Relaxed crystal structures

PbPdCl6 (R-3m), relaxed in r2SCAN+rVV10:
{"group": "R-3m", "cell": {"a": 9.845, "c": 7.367}, "sites": [["Pb", "3a", 0, 0, 0], ["Pd", "3b", 0, 0, 0.5], ["Cl", "18h", 0.1101, 0.8899, 0.6855]]}

PbPtCl6 (R-3m), relaxed in r2SCAN+rVV10:
{"group": "R-3m", "cell": {"a": 9.996, "c": 7.368}, "sites": [["Pb", "3a", 0, 0, 0], ["Pt", "3b", 0, 0, 0.5], ["Cl", "18h", 0.1084, 0.8916, 0.6858]]}

CsNbCl6 (R-3m), relaxed in r2SCAN+rVV10:
{"group": "R-3m", "cell": {"a": 9.589, "c": 8.819}, "sites": [["Cs", "3a", 0, 0, 0], ["Nb", "3b", 0, 0, 0.5], ["Cl", "18h", 0.1159, 0.8841, 0.6555]]}

CsSbCl6 (R-3m), relaxed in r2SCAN+rVV10:
{"group": "R-3m", "cell": {"a": 9.711, "c": 8.79}, "sites": [["Cs", "3a", 0, 0, 0], ["Sb", "3b", 0, 0, 0.5], ["Cl", "18h", 0.1154, 0.8846, 0.6587]]}

CsVCl6 (R-3m), relaxed in r2SCAN+rVV10:
{"group": "R-3m", "cell": {"a": 9.379, "c": 8.628}, "sites": [["Cs", "3a", 0, 0, 0], ["V", "3b", 0, 0, 0.5], ["Cl", "18h", 0.1137, 0.8863, 0.6514]]}

BaPdCl6 (R-3m), relaxed in r2SCAN+rVV10:
{"group": "R-3m", "cell": {"a": 9.321, "c": 7.979}, "sites": [["Ba", "3a", 0, 0, 0], ["Pd", "3b", 0, 0, 0.5], ["Cl", "18h", 0.1161, 0.8839, 0.6728]]}

CsAuCl6 (R-3m), relaxed in r2SCAN+rVV10:
{"group": "R-3m", "cell": {"a": 9.594, "c": 8.584}, "sites": [["Cs", "3a", 0, 0, 0], ["Au", "3b", 0, 0, 0.5], ["Cl", "18h", 0.1146, 0.8854, 0.6581]]}

CsVCl6 (R-3m), relaxed in r2SCAN+rVV10:
{"group": "R-3m", "cell": {"a": 6.64, "c": 17.962}, "sites": [["Cs", "3a", 0, 0, 0], ["V", "3b", 0, 0, 0.5], ["Cl", "18h", 0.8392, 0.1608, 0.5723]]}

CsSbBr6 (R-3m), relaxed in r2SCAN+rVV10:
{"group": "R-3m", "cell": {"a": 10.336, "c": 9.075}, "sites": [["Cs", "3a", 0, 0, 0], ["Sb", "3b", 0, 0, 0.5], ["Br", "18h", 0.1171, 0.8829, 0.6656]]}

CsBiCl6 (R-3m), relaxed in r2SCAN+rVV10:
{"group": "R-3m", "cell": {"a": 9.844, "c": 8.854}, "sites": [["Cs", "3a", 0, 0, 0], ["Bi", "3b", 0, 0, 0.5], ["Cl", "18h", 0.1184, 0.8816, 0.666]]}

RbAsCl6 (R-3m), relaxed in r2SCAN+rVV10:
{"group": "R-3m", "cell": {"a": 9.439, "c": 8.251}, "sites": [["Rb", "3a", 0, 0, 0], ["As", "3b", 0, 0, 0.5], ["Cl", "18h", 0.1128, 0.8872, 0.6596]]}
